Relaxed structures from a DFT study of RuCp2 adsorbed on fluorinated monoclinic HfO2(001), with 7.6 bridging F per nm²

They can include metastable forms and reference structures, such as a clean host or a free molecule. Learned potentials proposed many of the starting structures, and made any amorphous part.

A slab (C10F16H10Hf32O56Ru), relaxed in r2SCAN+rVV10 with the first 28 atoms held:
125
Lattice="10.179 0 0 0 10.3684 0 0 0 31" pbc="T T F"
F 4.031 1.17 5
F 9.121 1.17 5
F 4.032 6.354 5
F 9.121 6.354 5
O 4.256 3.743 5.235
O 9.346 3.743 5.235
O 4.256 8.927 5.235
O 9.346 8.927 5.235
F 1.398 0.967 5.609
F 6.487 0.967 5.609
F 1.398 6.151 5.609
F 6.488 6.151 5.609
Hf 3.034 4.912 6.149
Hf 8.123 4.912 6.149
Hf 3.034 10.096 6.149
Hf 8.123 10.096 6.149
Hf 0.001 2.387 6.374
Hf 5.09 2.387 6.374
Hf 0.001 7.572 6.374
Hf 5.09 7.572 6.374
O 1.676 3.53 6.748
O 6.765 3.53 6.748
O 1.676 8.714 6.748
O 6.765 8.714 6.748
O 3.606 1.24 7.465
O 8.695 1.24 7.466
O 3.606 6.424 7.466
O 8.695 6.424 7.465
O 4.037 3.888 7.769
O 9.126 3.889 7.769
O 4.035 9.073 7.775
O 9.128 9.073 7.77
O 0.855 1.596 8.263
O 5.941 1.596 8.264
O 0.852 6.783 8.262
O 5.944 6.78 8.261
Hf 2.462 2.774 8.666
Hf 7.549 2.772 8.663
Hf 2.456 7.961 8.67
Hf 7.55 7.958 8.663
Hf 4.706 0.227 9.116
Hf 9.806 0.223 9.117
Hf 4.706 5.411 9.111
Hf 9.795 5.411 9.11
O 1.268 4.217 9.447
O 6.359 9.403 9.447
O 6.354 4.213 9.451
O 1.275 9.401 9.464
O 3.138 1.324 10.063
O 8.233 1.324 10.055
O 3.139 6.511 10.055
O 8.228 6.509 10.054
O 3.615 3.841 10.345
O 8.7 3.849 10.341
O 8.709 9.029 10.343
O 3.618 9.035 10.361
O 0.4 6.142 10.944
O 5.482 6.138 10.947
O 5.485 0.95 10.956
O 0.4 0.951 10.958
Hf 2.052 4.946 11.281
Hf 7.133 4.942 11.284
Hf 2.066 10.139 11.316
Hf 7.14 10.124 11.283
Hf 4.288 2.39 11.746
Hf 9.376 2.398 11.725
Hf 4.295 7.589 11.74
Hf 9.391 7.585 11.731
O 0.808 3.575 12.116
O 5.905 3.562 12.134
O 0.832 8.748 12.133
O 5.926 8.73 12.113
O 7.785 1.28 12.636
O 2.708 6.478 12.637
O 7.809 6.462 12.634
O 2.716 1.298 12.663
O 3.151 3.941 12.917
O 8.244 3.929 12.926
O 8.256 9.113 12.922
O 3.175 9.143 12.97
O 10.135 1.666 13.636
O 5.082 6.808 13.64
O 5.056 1.659 13.684
O 10.161 6.835 13.656
Hf 1.645 2.78 14.001
Hf 6.753 2.776 14.012
Hf 6.76 7.943 14.001
Hf 1.671 7.961 14.014
Hf 8.807 0.266 14.246
Hf 3.712 5.448 14.247
Hf 8.807 5.449 14.254
Hf 3.707 0.293 14.382
F 5.332 9.293 14.731
F 0.272 4.221 14.779
F 5.371 4.229 14.768
F 0.249 9.391 14.766
O 2.351 1.406 15.18
O 7.611 1.45 15.184
O 2.5 6.61 15.183
O 7.599 6.622 15.187
F 2.74 3.978 15.385
F 7.804 4.004 15.396
F 2.659 9.161 15.42
F 7.775 9.205 15.388
H 5.911 0.611 16.277
C 5 0.837 16.814
H 4.996 3.088 16.874
C 4.57 2.155 17.207
H 4.229 9.18 17.434
C 4.163 10.253 17.51
C 3.455 2.011 18.079
C 3.205 0.62 18.267
H 2.889 2.82 18.513
H 2.418 0.193 18.869
H 8.099 0.617 18.874
Ru 5.228 1.078 18.964
C 7.302 0.825 19.572
H 7.259 3.062 19.632
C 6.853 2.121 19.969
H 6.59 9.149 20.145
C 6.497 10.22 20.239
C 5.766 1.949 20.88
C 5.547 0.546 21.048
H 5.21 2.739 21.361
H 4.797 0.093 21.677

A slab (C10F16H10Hf32O56Ru), relaxed in r2SCAN+rVV10 with the first 28 atoms held:
125
Lattice="10.179 0 0 0 10.3684 0 0 0 31" pbc="T T F"
F 4.031 1.17 5
F 9.121 1.17 5
F 4.032 6.354 5
F 9.121 6.354 5
O 4.256 3.743 5.235
O 9.346 3.743 5.235
O 4.256 8.927 5.235
O 9.346 8.927 5.235
F 1.398 0.967 5.609
F 6.487 0.967 5.609
F 1.398 6.151 5.609
F 6.488 6.151 5.609
Hf 3.034 4.912 6.149
Hf 8.123 4.912 6.149
Hf 3.034 10.096 6.149
Hf 8.123 10.096 6.149
Hf 0.001 2.387 6.374
Hf 5.09 2.387 6.374
Hf 0.001 7.572 6.374
Hf 5.09 7.572 6.374
O 1.676 3.53 6.748
O 6.765 3.53 6.748
O 1.676 8.714 6.748
O 6.765 8.714 6.748
O 3.606 1.24 7.465
O 8.695 1.24 7.466
O 3.606 6.424 7.466
O 8.695 6.424 7.465
O 4.039 3.888 7.77
O 9.125 3.889 7.774
O 4.037 9.073 7.771
O 9.127 9.073 7.77
O 0.855 1.594 8.262
O 5.941 1.598 8.262
O 0.852 6.781 8.264
O 5.945 6.78 8.262
Hf 2.461 2.774 8.664
Hf 7.546 2.776 8.668
Hf 2.459 7.957 8.664
Hf 7.551 7.958 8.666
Hf 4.706 0.227 9.113
Hf 9.796 0.227 9.113
Hf 4.715 5.408 9.114
Hf 9.796 5.411 9.115
O 1.27 4.218 9.447
O 6.359 9.402 9.449
O 6.364 4.218 9.461
O 1.264 9.395 9.457
O 3.139 1.325 10.055
O 8.23 1.327 10.054
O 3.143 6.51 10.053
O 8.229 6.508 10.059
O 3.621 3.845 10.342
O 3.611 9.034 10.346
O 8.706 9.027 10.346
O 8.708 3.85 10.359
O 5.49 0.957 10.947
O 0.393 0.952 10.953
O 0.397 6.136 10.956
O 5.489 6.136 10.954
Hf 2.052 4.941 11.283
Hf 7.151 4.954 11.308
Hf 2.044 10.123 11.292
Hf 7.143 10.13 11.282
Hf 4.3 2.401 11.732
Hf 9.386 2.406 11.739
Hf 4.285 7.582 11.728
Hf 9.384 7.58 11.744
O 0.835 3.551 12.117
O 5.922 3.562 12.132
O 0.818 8.749 12.145
O 5.901 8.757 12.116
O 2.719 1.277 12.637
O 7.801 1.294 12.638
O 2.701 6.46 12.632
O 7.811 6.479 12.654
O 3.167 3.924 12.918
O 3.154 9.109 12.937
O 8.244 9.126 12.921
O 8.263 3.956 12.963
O 5.06 6.843 13.631
O 10.164 1.645 13.653
O 5.07 1.655 13.661
O 10.147 6.846 13.684
Hf 1.673 2.769 14.008
Hf 6.762 2.774 14.016
Hf 1.661 7.955 14.041
Hf 6.738 7.963 13.996
Hf 3.729 5.444 14.24
Hf 3.716 0.265 14.257
Hf 8.807 0.267 14.25
Hf 8.806 5.469 14.343
F 0.28 4.172 14.736
F 5.37 4.215 14.768
F 0.279 9.421 14.781
F 5.363 9.402 14.772
O 2.498 1.433 15.186
O 7.584 1.421 15.184
O 2.543 6.626 15.172
O 7.47 6.593 15.175
F 2.729 4.002 15.386
F 7.794 3.97 15.423
F 2.728 9.19 15.411
F 7.82 9.168 15.388
H 9.067 7.923 16.741
H 8.726 5.248 16.989
C 9.648 5.793 17.15
C 9.808 7.224 17.091
C 0.931 7.533 17.593
C 0.672 5.237 17.697
H 1.367 8.518 17.656
H 0.87 4.189 17.856
C 1.567 6.31 17.964
H 2.568 6.216 18.357
Ru 9.938 6.573 19.158
H 7.35 5.646 20.142
H 7.767 8.308 20.053
C 8.464 7.569 20.415
C 8.243 6.159 20.464
C 9.773 7.827 20.926
C 9.413 5.544 21.004
H 0.058 8.796 21.022
H 9.556 4.488 21.17
C 0.181 6.575 21.29
H 1.165 6.435 21.711

A slab (C10F16H10Hf32O56Ru), relaxed in r2SCAN+rVV10 with the first 28 atoms held:
125
Lattice="10.179 0 0 0 10.3684 0 0 0 31" pbc="T T F"
F 4.031 1.17 5
F 9.121 1.17 5
F 4.032 6.354 5
F 9.121 6.354 5
O 4.256 3.743 5.235
O 9.346 3.743 5.235
O 4.256 8.927 5.235
O 9.346 8.927 5.235
F 1.398 0.967 5.609
F 6.487 0.967 5.609
F 1.398 6.151 5.609
F 6.488 6.151 5.609
Hf 3.034 4.912 6.149
Hf 8.123 4.912 6.149
Hf 3.034 10.096 6.149
Hf 8.123 10.096 6.149
Hf 0.001 2.387 6.374
Hf 5.09 2.387 6.374
Hf 0.001 7.572 6.374
Hf 5.09 7.572 6.374
O 1.676 3.53 6.748
O 6.765 3.53 6.748
O 1.676 8.714 6.748
O 6.765 8.714 6.748
O 3.606 1.24 7.465
O 8.695 1.24 7.466
O 3.606 6.424 7.466
O 8.695 6.424 7.465
O 4.039 3.888 7.77
O 9.124 3.889 7.775
O 4.037 9.073 7.769
O 9.126 9.072 7.769
O 0.854 1.595 8.261
O 5.942 1.598 8.261
O 0.851 6.781 8.264
O 5.945 6.78 8.263
Hf 2.461 2.774 8.663
Hf 7.545 2.777 8.67
Hf 2.46 7.956 8.663
Hf 7.551 7.958 8.666
Hf 4.706 0.227 9.11
Hf 9.795 0.227 9.111
Hf 4.717 5.407 9.117
Hf 9.795 5.411 9.115
O 1.27 4.219 9.446
O 6.358 9.401 9.447
O 6.365 4.217 9.465
O 1.265 9.397 9.451
O 3.139 1.325 10.053
O 8.229 1.327 10.055
O 3.144 6.508 10.055
O 8.228 6.508 10.063
O 3.62 3.845 10.343
O 3.611 9.033 10.34
O 8.705 9.025 10.345
O 8.708 3.851 10.362
O 0.393 0.954 10.947
O 5.49 0.959 10.944
O 0.396 6.134 10.956
O 5.49 6.135 10.958
Hf 2.05 4.939 11.282
Hf 7.157 4.955 11.317
Hf 2.044 10.127 11.284
Hf 7.142 10.13 11.281
Hf 4.302 2.401 11.731
Hf 9.384 2.405 11.74
Hf 4.287 7.582 11.725
Hf 9.377 7.574 11.746
O 0.838 3.545 12.112
O 5.923 3.564 12.134
O 0.816 8.748 12.134
O 5.897 8.759 12.116
O 2.721 1.277 12.634
O 7.798 1.294 12.637
O 2.696 6.464 12.636
O 7.806 6.482 12.664
O 3.167 3.928 12.922
O 3.155 9.114 12.925
O 8.241 9.125 12.916
O 8.265 3.959 12.971
O 10.174 1.621 13.638
O 5.046 6.85 13.635
O 5.073 1.651 13.656
O 10.146 6.844 13.683
Hf 1.672 2.758 14
Hf 6.761 2.778 14.015
Hf 1.664 7.962 14.01
Hf 6.735 7.964 14
Hf 8.803 0.263 14.246
Hf 3.718 5.45 14.245
Hf 3.719 0.265 14.253
Hf 8.797 5.478 14.385
F 0.242 4.104 14.728
F 5.339 4.208 14.766
F 0.281 9.411 14.77
F 5.362 9.405 14.779
O 2.512 1.438 15.187
O 7.592 1.426 15.183
O 2.522 6.635 15.183
O 7.437 6.589 15.181
F 2.685 4.022 15.387
F 7.75 3.977 15.423
F 2.716 9.189 15.395
F 7.83 9.162 15.385
H 0.803 5.821 16.226
C 10.079 6.019 16.787
H 10.015 8.27 16.862
C 9.631 7.323 17.209
H 9.388 3.97 17.42
C 9.297 5.04 17.509
C 8.558 7.143 18.124
C 8.353 5.744 18.311
H 7.989 7.933 18.589
H 3.093 5.927 18.681
H 7.604 5.292 18.943
Ru 0.215 6.253 18.924
C 2.325 6.082 19.423
H 2.186 8.313 19.536
C 1.84 7.348 19.872
H 1.736 3.996 19.984
C 1.599 5.059 20.108
C 0.808 7.108 20.831
C 0.661 5.693 20.977
H 0.243 7.862 21.357
H 10.144 5.193 21.633

A slab (C10F16H10Hf32O56Ru), relaxed in r2SCAN+rVV10 with the first 28 atoms held:
125
Lattice="10.179 0 0 0 10.3684 0 0 0 31" pbc="T T F"
F 4.031 1.17 5
F 9.121 1.17 5
F 4.032 6.354 5
F 9.121 6.354 5
O 4.256 3.743 5.235
O 9.346 3.743 5.235
O 4.256 8.927 5.235
O 9.346 8.927 5.235
F 1.398 0.967 5.609
F 6.487 0.967 5.609
F 1.398 6.151 5.609
F 6.488 6.151 5.609
Hf 3.034 4.912 6.149
Hf 8.123 4.912 6.149
Hf 3.034 10.096 6.149
Hf 8.123 10.096 6.149
Hf 0.001 2.387 6.374
Hf 5.09 2.387 6.374
Hf 0.001 7.572 6.374
Hf 5.09 7.572 6.374
O 1.676 3.53 6.748
O 6.765 3.53 6.748
O 1.676 8.714 6.748
O 6.765 8.714 6.748
O 3.606 1.24 7.465
O 8.695 1.24 7.466
O 3.606 6.424 7.466
O 8.695 6.424 7.465
O 4.037 3.889 7.769
O 9.126 3.888 7.769
O 4.039 9.073 7.77
O 9.124 9.074 7.775
O 0.852 1.596 8.264
O 5.945 1.596 8.263
O 0.854 6.78 8.261
O 5.942 6.783 8.261
Hf 2.46 2.773 8.662
Hf 7.551 2.774 8.666
Hf 2.46 7.958 8.664
Hf 7.545 7.961 8.67
Hf 4.717 0.223 9.117
Hf 9.795 0.227 9.116
Hf 4.706 5.412 9.111
Hf 9.795 5.411 9.111
O 6.358 4.217 9.447
O 1.27 9.403 9.447
O 1.264 4.213 9.451
O 6.365 9.402 9.465
O 3.144 1.325 10.054
O 8.228 1.324 10.063
O 3.138 6.509 10.054
O 8.228 6.511 10.054
O 3.61 3.849 10.34
O 8.705 3.841 10.345
O 3.62 9.029 10.343
O 8.708 9.036 10.362
O 0.393 6.138 10.947
O 5.49 6.143 10.944
O 0.396 0.951 10.956
O 5.49 0.951 10.958
Hf 2.043 4.943 11.284
Hf 7.142 4.946 11.28
Hf 2.05 10.124 11.282
Hf 7.156 10.14 11.317
Hf 4.286 2.398 11.724
Hf 9.377 2.39 11.746
Hf 4.302 7.586 11.731
Hf 9.384 7.59 11.74
O 0.815 3.565 12.135
O 5.897 3.575 12.116
O 0.838 8.73 12.112
O 5.923 8.748 12.133
O 2.695 1.281 12.636
O 2.72 6.463 12.634
O 7.798 6.478 12.637
O 7.806 1.299 12.663
O 3.155 3.93 12.925
O 8.24 3.942 12.916
O 3.167 9.113 12.922
O 8.265 9.144 12.971
O 5.045 1.667 13.634
O 10.173 6.806 13.64
O 10.145 1.661 13.684
O 5.072 6.836 13.656
Hf 1.663 2.779 14.011
Hf 6.734 2.78 13.999
Hf 1.672 7.944 14
Hf 6.761 7.962 14.015
Hf 3.718 0.267 14.245
Hf 8.802 5.447 14.246
Hf 3.718 5.45 14.253
Hf 8.796 0.295 14.385
F 0.245 9.294 14.729
F 0.278 4.225 14.774
F 5.361 4.221 14.779
F 5.339 9.393 14.765
O 7.434 1.404 15.179
O 2.522 1.452 15.184
O 2.511 6.623 15.187
O 7.591 6.61 15.183
F 2.715 4.005 15.395
F 7.828 3.978 15.384
F 2.686 9.206 15.387
F 7.751 9.16 15.423
H 0.802 0.674 16.231
C 10.071 0.846 16.791
H 9.944 3.092 16.883
C 9.586 2.134 17.222
H 9.434 9.142 17.404
C 9.313 10.208 17.502
C 8.513 1.916 18.131
C 8.346 0.51 18.304
H 7.921 2.687 18.599
H 3.083 0.932 18.701
H 7.607 0.033 18.928
Ru 0.189 1.07 18.933
C 2.303 1.01 19.442
H 2.026 3.221 19.643
C 1.738 2.224 19.937
H 1.838 9.239 19.916
C 1.637 10.286 20.08
C 0.718 1.884 20.877
C 0.657 0.458 20.967
H 0.104 2.58 21.428
H 10.168 10.259 21.596
